Relaxed structures: Fd-3m YRh2(100) on I41/a CaMoO4(001)

1 cell of YRh2(100) on 1 of CaMoO4(001), with [011] along [100]; the film is strained by −1.5% and −1.5% in the plane and +2.0% along its normal. The learned potential PET-MAD placed the film on the substrate, for up to three pairs of terminations. DFT then relaxed up to 6 Å on each side of the interface, with the rest of the substrate held and the rest of the film rigid, and the same atoms of each slab alone.

The interface (7 Ca, 7 Mo, 28 O, 14 Rh and 7 Y atoms), relaxed in r2SCAN+rVV10:
63
Lattice="5.2092 0 0 0 5.2092 0 0 0 46.08" pbc="T T F"
O 4.327 1.164 6.788
O 0.876 4.057 6.786
Mo 5.205 0.004 7.761
Ca 2.602 2.605 7.814
O 1.283 0.893 8.665
O 3.923 4.317 8.664
O 3.955 1.758 9.6
O 1.255 3.451 9.603
Ca 2.603 0 10.538
Mo 0 2.604 10.542
O 0.802 1.357 11.514
O 4.406 3.852 11.514
O 3.404 1.343 12.423
O 1.805 3.866 12.423
Ca 0 0 13.391
Mo 2.605 2.605 13.391
O 1.343 1.805 14.359
O 3.866 3.404 14.359
O 3.866 0.799 15.249
O 1.343 4.41 15.249
Mo 2.605 0 16.218
Ca 0 2.605 16.218
O 1.805 1.262 17.185
O 3.404 3.947 17.185
O 4.41 1.262 18.076
O 0.799 3.947 18.076
Mo 0 0 19.044
Ca 2.605 2.605 19.044
O 1.262 0.799 20.012
O 3.947 4.41 20.012
O 3.923 1.789 20.899
O 1.284 3.422 20.899
Mo 5.207 2.608 21.819
Ca 2.602 0.003 21.92
O 0.795 1.363 22.793
O 4.41 3.855 22.792
O 3.399 1.284 23.908
O 1.803 3.936 23.909
Ca 5.206 0.006 24.59
Mo 2.6 2.61 24.817
O 1.111 1.741 25.607
O 4.083 3.486 25.608
Rh 2.552 1.264 27.167
Rh 2.642 3.967 27.169
Y 5.202 2.614 27.404
Rh 3.943 0.133 28.97
Rh 1.25 5.102 28.97
Y 2.597 2.617 29.727
Rh 5.194 1.332 30.855
Rh 5.207 3.905 30.856
Y 2.595 0.013 31.728
Rh 1.292 2.617 32.732
Rh 3.898 2.619 32.732
Y 5.2 0.014 33.687
Rh 2.595 1.307 34.654
Rh 2.597 3.93 34.653
Y 5.201 2.619 35.551
Rh 1.282 0.013 36.602
Rh 3.904 0.017 36.606
Y 2.595 2.617 37.335
Rh 5.203 1.377 38.428
Rh 5.194 3.861 38.43
Y 2.589 0.011 39.249

The strained slab of Fd-3m YRh2(100) alone (14 Rh and 7 Y atoms), relaxed in r2SCAN+rVV10:
21
Lattice="5.2092 0 0 0 5.2092 0 0 0 25.6" pbc="T T F"
Rh 2.591 1.326 6.775
Rh 2.591 3.925 6.776
Y 5.195 2.626 7.343
Rh 1.274 0.022 8.575
Rh 3.909 0.022 8.574
Y 2.591 2.627 9.371
Rh 5.196 1.361 10.397
Rh 5.196 3.892 10.396
Y 2.591 0.022 11.314
Rh 1.288 2.626 12.323
Rh 3.894 2.628 12.323
Y 5.196 0.023 13.277
Rh 2.591 1.317 14.245
Rh 2.593 3.94 14.243
Y 5.197 2.628 15.141
Rh 1.278 0.022 16.192
Rh 3.9 0.026 16.196
Y 2.591 2.627 16.926
Rh 5.199 1.387 18.019
Rh 5.19 3.871 18.021
Y 2.585 0.021 18.84

The interface (7 Ca, 7 Mo, 28 O, 14 Rh and 7 Y atoms), relaxed in r2SCAN+rVV10:
63
Lattice="5.2092 0 0 0 5.2092 0 0 0 46.08" pbc="T T F"
O 0.876 4.057 6.549
O 4.327 1.164 6.551
Mo 5.205 0.004 7.524
Ca 2.602 2.605 7.577
O 1.283 0.893 8.428
O 3.923 4.317 8.427
O 3.955 1.758 9.363
O 1.255 3.451 9.366
Ca 2.603 0 10.301
Mo 0 2.604 10.306
O 0.802 1.357 11.277
O 4.406 3.852 11.277
O 3.404 1.343 12.187
O 1.805 3.866 12.187
Ca 0 0 13.155
Mo 2.605 2.605 13.155
O 1.343 1.805 14.122
O 3.866 3.404 14.122
O 3.866 0.799 15.013
O 1.343 4.41 15.013
Mo 2.605 0 15.981
Ca 0 2.605 15.981
O 1.805 1.262 16.949
O 3.404 3.947 16.949
O 4.41 1.262 17.839
O 0.799 3.947 17.839
Mo 0 0 18.807
Ca 2.605 2.605 18.807
O 1.262 0.799 19.775
O 3.947 4.41 19.775
O 3.909 1.804 20.688
O 1.285 3.427 20.651
Mo 0.001 2.625 21.584
Ca 2.605 0.017 21.688
O 0.773 1.357 22.55
O 4.421 3.875 22.557
O 1.814 3.905 23.577
O 3.359 1.282 23.897
Ca 0.005 0.01 24.36
Mo 2.489 2.67 24.661
O 1.041 1.784 25.367
O 4.064 3.468 25.411
Rh 2.669 4.113 26.851
Y 0.129 2.72 27.138
Rh 1.356 0.249 28.503
Rh 3.965 0.422 28.546
Y 2.7 2.923 29.354
Rh 0.1 1.719 30.38
Rh 0.074 4.314 30.373
Y 2.681 0.374 31.297
Rh 1.401 3.017 32.258
Rh 3.991 3.025 32.263
Y 0.09 0.415 33.211
Rh 2.696 1.717 34.165
Rh 2.694 4.321 34.165
Y 0.049 3.019 35.128
Rh 1.397 0.414 36.093
Rh 3.986 0.411 36.116
Y 2.608 3.016 36.98
Rh 0.052 1.727 37.949
Rh 0.054 4.298 37.941
Y 2.61 0.411 38.96
Rh 3.579 3.015 39.485

The strained slab of Fd-3m YRh2(100) alone (14 Rh and 7 Y atoms), relaxed in r2SCAN+rVV10:
21
Lattice="5.2092 0 0 0 5.2092 0 0 0 25.6" pbc="T T F"
Rh 2.691 3.935 6.543
Y 0.083 2.91 7.031
Rh 1.408 0.401 8.093
Rh 3.967 0.401 8.096
Y 2.687 2.949 9.005
Rh 0.085 1.748 9.93
Rh 0.083 4.331 9.927
Y 2.69 0.4 10.875
Rh 3.986 3.041 11.846
Rh 1.388 3.039 11.855
Y 0.088 0.431 12.794
Rh 2.693 1.733 13.748
Rh 2.692 4.337 13.748
Y 0.047 3.035 14.711
Rh 1.395 0.43 15.676
Rh 3.984 0.427 15.698
Y 2.606 3.032 16.562
Rh 0.05 1.743 17.532
Rh 0.052 4.314 17.524
Y 2.608 0.427 18.543
Rh 3.577 3.031 19.068

The interface (7 Ca, 7 Mo, 28 O, 14 Rh and 7 Y atoms), relaxed in r2SCAN+rVV10:
63
Lattice="5.2092 0 0 0 5.2092 0 0 0 46.08" pbc="T T F"
O 4.327 1.164 6.74
O 0.876 4.057 6.739
Mo 5.205 0.004 7.714
Ca 2.602 2.605 7.767
O 1.283 0.893 8.617
O 3.923 4.317 8.616
O 3.955 1.758 9.553
O 1.255 3.451 9.555
Ca 2.603 0 10.49
Mo 0 2.604 10.495
O 0.802 1.357 11.467
O 4.406 3.852 11.466
O 3.404 1.343 12.376
O 1.805 3.866 12.376
Ca 0 0 13.344
Mo 2.605 2.605 13.344
O 1.343 1.805 14.312
O 3.866 3.404 14.312
O 3.866 0.799 15.202
O 1.343 4.41 15.202
Mo 2.605 0 16.17
Ca 0 2.605 16.17
O 1.805 1.262 17.138
O 3.404 3.947 17.138
O 4.41 1.262 18.028
O 0.799 3.947 18.028
Mo 0 0 18.996
Ca 2.605 2.605 18.996
O 1.262 0.799 19.964
O 3.947 4.41 19.964
O 3.972 1.777 20.85
O 1.237 3.431 20.851
Mo 0 2.604 21.814
Ca 2.604 5.209 21.807
O 0.901 1.422 22.81
O 4.308 3.785 22.81
O 3.475 1.207 23.669
O 1.732 4 23.669
Mo 2.603 2.604 24.409
Ca 5.208 5.208 24.571
O 1.364 1.886 25.553
O 3.842 3.321 25.554
Y 5.207 2.602 27.133
Rh 3.86 0.083 28.129
Rh 1.343 5.119 28.129
Y 2.602 2.601 29.193
Rh 0.023 1.284 29.984
Rh 5.18 3.919 29.984
Y 2.601 5.206 30.992
Rh 1.303 2.609 31.891
Rh 3.9 2.595 31.892
Y 5.206 5.206 32.856
Rh 2.602 1.3 33.81
Rh 2.6 3.903 33.81
Y 5.208 2.602 34.801
Rh 1.33 5.207 35.734
Rh 3.886 5.204 35.727
Y 2.604 2.601 36.719
Rh 5.205 1.271 37.599
Rh 5.208 3.922 37.591
Y 2.605 5.205 38.768
Rh 1.325 2.599 39.368
Rh 3.894 2.6 39.374

The strained slab of Fd-3m YRh2(100) alone (14 Rh and 7 Y atoms), relaxed in r2SCAN+rVV10:
21
Lattice="5.2092 0 0 0 5.2092 0 0 0 25.6" pbc="T T F"
Y 5.198 2.587 6.717
Rh 1.343 5.205 7.592
Rh 3.843 5.205 7.593
Y 2.594 2.599 8.662
Rh 5.197 1.291 9.431
Rh 5.198 3.901 9.425
Y 2.592 5.204 10.451
Rh 1.293 2.6 11.368
Rh 3.894 2.6 11.368
Y 5.197 5.205 12.322
Rh 2.594 1.298 13.275
Rh 2.592 3.902 13.276
Y 5.2 2.6 14.267
Rh 1.321 5.206 15.199
Rh 3.878 5.203 15.192
Y 2.595 2.599 16.185
Rh 5.197 1.27 17.064
Rh 5.2 3.92 17.056
Y 2.597 5.204 18.233
Rh 1.317 2.598 18.834
Rh 3.885 2.599 18.839
